Relaxed structures: Al0.125Ga0.875As/Al0.25Ga0.75As on GaAs(001)

Each layer is strained to the substrate's lattice, and an alloy is one quasirandom cell.

A superlattice of the two layers (Al11As48Ga37), relaxed in r2SCAN:
96
Lattice="7.9917 0 0 0 7.9917 0 0 0 33.9296" pbc="T T T"
Ga 3.999 3.997 0.705
Ga 7.99 3.997 0.702
Ga 3.998 7.991 0.706
Al 7.987 7.99 0.703
As 1.995 0 2.115
As 5.996 0.002 2.12
As 1.998 3.996 2.117
As 5.994 3.993 2.121
Ga 1.999 1.997 3.534
Al 5.992 1.996 3.532
Ga 1.999 5.994 3.532
Ga 5.992 5.993 3.53
As 3.997 1.999 4.945
As 7.99 1.998 4.944
As 0 5.994 4.945
As 3.996 5.993 4.946
Ga 0.002 0 6.36
Ga 3.994 0 6.36
Ga 0.002 3.996 6.359
Ga 3.994 3.996 6.36
As 5.994 0 7.772
As 1.999 3.997 7.773
As 5.993 3.996 7.771
As 1.998 7.991 7.774
Ga 1.998 1.999 9.186
Ga 5.994 1.999 9.186
Ga 1.998 5.992 9.186
Ga 5.994 5.992 9.185
As 0 1.996 10.601
As 3.996 1.998 10.6
As 0.001 5.995 10.599
As 3.995 5.994 10.599
Ga 0 3.997 12.01
Ga 3.996 3.998 12.012
Ga 3.995 7.99 12.015
Al 7.991 7.99 12.013
As 1.995 0 13.427
As 5.996 0.002 13.427
As 1.999 3.996 13.426
As 5.992 3.994 13.425
Ga 1.999 1.999 14.844
Al 5.992 1.998 14.839
Ga 1.999 5.992 14.842
Ga 5.992 5.992 14.838
As 3.999 1.999 16.254
As 7.988 1.996 16.253
As 3.997 5.993 16.256
As 7.99 5.996 16.254
Al 0.003 0.002 17.667
Ga 3.996 0 17.67
Ga 0 3.996 17.666
Ga 3.995 3.996 17.67
As 5.997 0 19.082
As 1.997 3.997 19.085
As 5.994 3.996 19.083
As 1.996 7.991 19.084
Al 2 1.997 20.492
Ga 5.993 1.998 20.501
Al 2 5.995 20.492
Ga 5.993 5.994 20.499
As 0.003 1.998 21.908
As 3.993 1.999 21.91
As 0.002 5.994 21.907
As 3.995 5.993 21.908
Ga 3.999 3.998 23.324
Ga 7.989 3.998 23.324
Ga 3.999 7.99 23.324
Ga 7.989 7.99 23.324
As 1.998 0.002 24.737
As 5.994 0 24.739
As 2 3.994 24.736
As 5.993 3.996 24.738
Al 1.997 2 26.149
Ga 1.998 5.993 26.147
Ga 5.994 5.992 26.15
Ga 5.994 1.999 26.152
As 0.001 1.996 27.563
As 3.994 1.998 27.562
As -0.001 5.996 27.564
As 3.997 5.994 27.563
Al 0 0.001 28.977
Ga 3.998 0 28.978
Ga -0.001 3.996 28.975
Ga 3.998 3.996 28.976
As 1.996 0 30.392
As 2 3.996 30.391
As 5.993 3.997 30.391
As 5.996 7.99 30.392
Al 1.998 1.999 31.8
Ga 5.992 1.999 31.807
Al 1.999 5.993 31.799
Ga 5.992 5.992 31.808
As 0.003 1.996 33.218
As 3.993 1.999 33.219
As 0.004 5.995 33.217
As 3.992 5.993 33.218
